Relaxed structures: I-42m Cu2ZnGeSe4(001) on P4/nmm LaSF(101)

2 cells of Cu2ZnGeSe4(001) on 2 of LaSF(101), with [110] along [10-1]; the film is strained by +2.7% and +2.0% in the plane and −3.0% along its normal. The learned potential PET-MAD placed the film on the substrate, for up to three pairs of terminations. DFT then relaxed up to 6 Å on each side of the interface, with the rest of the substrate held and the rest of the film rigid, and the same atoms of each slab alone.

The interface (16 Cu, 24 F, 8 Ge, 24 La, 24 S, 32 Se and 8 Zn atoms), relaxed in r2SCAN+rVV10:
136
Lattice="0 8.023 0 -8.0772 0 0 0 0 56" pbc="T T F"
S -6.052 1.739 7.332
S -2.013 1.739 7.332
F -6.063 5.128 7.791
F -2.025 5.128 7.791
La -8.074 3.432 8.462
La -4.035 3.432 8.462
La -6.06 7.359 8.808
La -2.021 7.359 8.808
F -4.043 6.023 9.374
F -0.004 6.023 9.374
S -4.039 0.999 10.113
S -0.001 0.999 10.113
S -6.057 3.841 10.719
S -2.018 3.841 10.719
F -6.057 6.922 11.286
F -2.019 6.922 11.286
La -4.039 5.497 12.064
La 0 5.497 12.064
La -6.058 1.307 12.239
La -2.019 1.307 12.239
F -4.039 7.914 13.036
F 0 7.914 13.036
S -4.039 2.993 13.565
S 0 2.993 13.565
S -6.058 5.829 14.25
S -2.019 5.829 14.25
F -6.058 0.908 14.78
F -2.019 0.908 14.78
La -4.039 7.556 15.581
La 0 7.556 15.581
La -6.058 3.299 15.724
La -2.019 3.299 15.724
F -4.039 1.924 16.525
F 0 1.924 16.525
S -4.039 5.026 17.055
S 0 5.026 17.055
S -6.058 7.862 17.74
S -2.019 7.862 17.74
F -6.058 2.941 18.27
F -2.019 2.941 18.27
La -4.039 1.566 19.071
La 0 1.566 19.071
La -6.058 5.332 19.214
La -2.019 5.332 19.214
F -4.039 3.957 20.015
F 0 3.957 20.015
S -4.039 7.059 20.545
S 0 7.059 20.545
S -6.058 1.872 21.23
S -2.019 1.872 21.23
F -6.058 4.974 21.759
F -2.019 4.974 21.759
La -4.038 3.587 22.558
La -0.001 3.575 22.553
La -6.05 7.372 22.711
La -2.027 7.369 22.701
F -8.073 5.98 23.504
F -4.043 5.989 23.535
S -8.066 1.02 24.047
S -4.045 1.034 24.047
S -6.049 3.903 24.712
S -2.029 3.903 24.664
F -6.045 6.903 25.416
F -2.033 6.898 25.411
La -4.033 5.576 26.047
La -0.006 5.622 25.967
La -2.007 1.352 26.237
La -6.056 1.397 26.285
F -4.059 7.849 26.962
F -8.054 7.869 26.965
S -0.039 3.214 27.329
S -3.988 3.079 27.375
Cu -2.001 3.569 28.421
Se -5.987 5.223 29.348
Cu -6.066 7.449 29.298
Se -2.081 5.696 29.399
Se -1.986 1.392 29.58
Se -6.09 1.647 29.579
Ge -4.013 5.474 30.822
Zn -0.017 5.472 30.792
Ge -0.033 1.443 30.91
Zn -4.005 1.43 30.956
Se -0.01 3.446 32.277
Se -4.021 3.534 32.296
Se -4.05 7.383 32.336
Se -8.068 7.487 32.313
Cu -6.059 3.463 33.56
Cu -2.011 3.462 33.582
Cu -6.066 7.47 33.598
Cu -2.013 7.471 33.58
Se -6.01 1.456 34.885
Se -2.064 1.453 34.887
Se -6.103 5.465 34.887
Se -1.972 5.467 34.885
Zn -8.075 1.45 36.292
Ge -4.037 1.452 36.291
Ge -8.076 5.463 36.291
Zn -4.037 5.461 36.292
Se -4.036 3.413 37.703
Se -0.001 3.501 37.702
Se -8.074 7.424 37.703
Se -4.039 7.513 37.702
Cu -6.058 3.459 38.989
Cu -2.019 3.461 38.989
Cu -6.058 7.472 38.989
Cu -2.02 7.47 38.989
Se -6.103 1.453 40.289
Se -1.972 1.456 40.288
Se -6.01 5.467 40.288
Se -2.064 5.465 40.289
Zn -4.037 1.45 41.694
Ge -8.076 1.452 41.694
Zn -8.075 5.461 41.694
Ge -4.037 5.463 41.694
Se -8.074 3.413 43.105
Se -4.039 3.501 43.104
Se -4.036 7.424 43.105
Se -0.001 7.513 43.104
Cu -6.058 3.461 44.391
Cu -2.02 3.459 44.391
Cu -6.058 7.47 44.391
Cu -2.019 7.472 44.391
Se -2.062 1.446 45.693
Se -6.016 1.463 45.689
Se -6.1 5.458 45.693
Se -1.977 5.475 45.689
Ge -4.04 1.45 47.098
Ge -0.002 5.462 47.098
Zn -8.075 1.451 47.156
Zn -4.036 5.463 47.156
Se -3.836 3.374 48.542
Se -0.202 3.539 48.545
Se -7.875 7.386 48.542
Se -4.24 7.551 48.545
Cu -6.057 3.455 48.688
Cu -2.019 7.466 48.688

The strained slab of I-42m Cu2ZnGeSe4(001) alone (16 Cu, 8 Ge, 32 Se and 8 Zn atoms), relaxed in r2SCAN+rVV10:
64
Lattice="0 8.023 0 -8.0772 0 0 0 0 33.6" pbc="T T F"
Cu -2.017 3.453 7.078
Cu -6.055 7.465 7.077
Se -1.934 1.234 7.244
Se -6.137 1.661 7.243
Se -5.973 5.246 7.244
Se -2.099 5.672 7.244
Zn -4.036 1.446 8.642
Zn -8.074 5.458 8.642
Ge -8.074 1.446 8.692
Ge -4.036 5.458 8.692
Se -0.007 3.413 10.114
Se -4.025 3.49 10.113
Se -4.046 7.425 10.114
Se -8.063 7.502 10.114
Cu -2.016 3.45 11.401
Cu -6.054 3.451 11.383
Cu -6.055 7.462 11.401
Cu -2.016 7.463 11.383
Se -6.01 1.446 12.696
Se -2.064 1.443 12.698
Se -6.103 5.455 12.698
Se -1.972 5.458 12.696
Zn -8.075 1.44 14.103
Ge -4.037 1.442 14.102
Ge -8.076 5.454 14.102
Zn -4.037 5.452 14.103
Se -4.036 3.403 15.514
Se 0 3.491 15.513
Se -8.074 7.415 15.514
Se -4.039 7.503 15.513
Cu -6.058 3.449 16.8
Cu -2.019 3.451 16.8
Cu -6.057 7.462 16.8
Cu -2.019 7.461 16.8
Se -6.103 1.443 18.101
Se -1.972 1.446 18.099
Se -6.01 5.458 18.099
Se -2.064 5.455 18.101
Ge -8.076 1.442 19.505
Zn -4.037 1.44 19.506
Zn -8.075 5.452 19.506
Ge -4.037 5.454 19.505
Se -8.074 3.403 20.916
Se -4.039 3.491 20.915
Se -4.036 7.415 20.916
Se 0 7.503 20.915
Cu -2.019 3.449 22.203
Cu -6.057 3.451 22.203
Cu -6.058 7.461 22.203
Cu -2.019 7.462 22.203
Se -2.062 1.437 23.504
Se -6.015 1.453 23.5
Se -6.1 5.448 23.504
Se -1.977 5.465 23.5
Ge -4.04 1.441 24.909
Ge -0.002 5.452 24.909
Zn -8.075 1.442 24.968
Zn -4.036 5.453 24.968
Se -3.836 3.365 26.354
Se -0.201 3.529 26.356
Se -7.875 7.376 26.354
Se -4.24 7.541 26.356
Cu -6.057 3.445 26.499
Cu -2.019 7.457 26.499
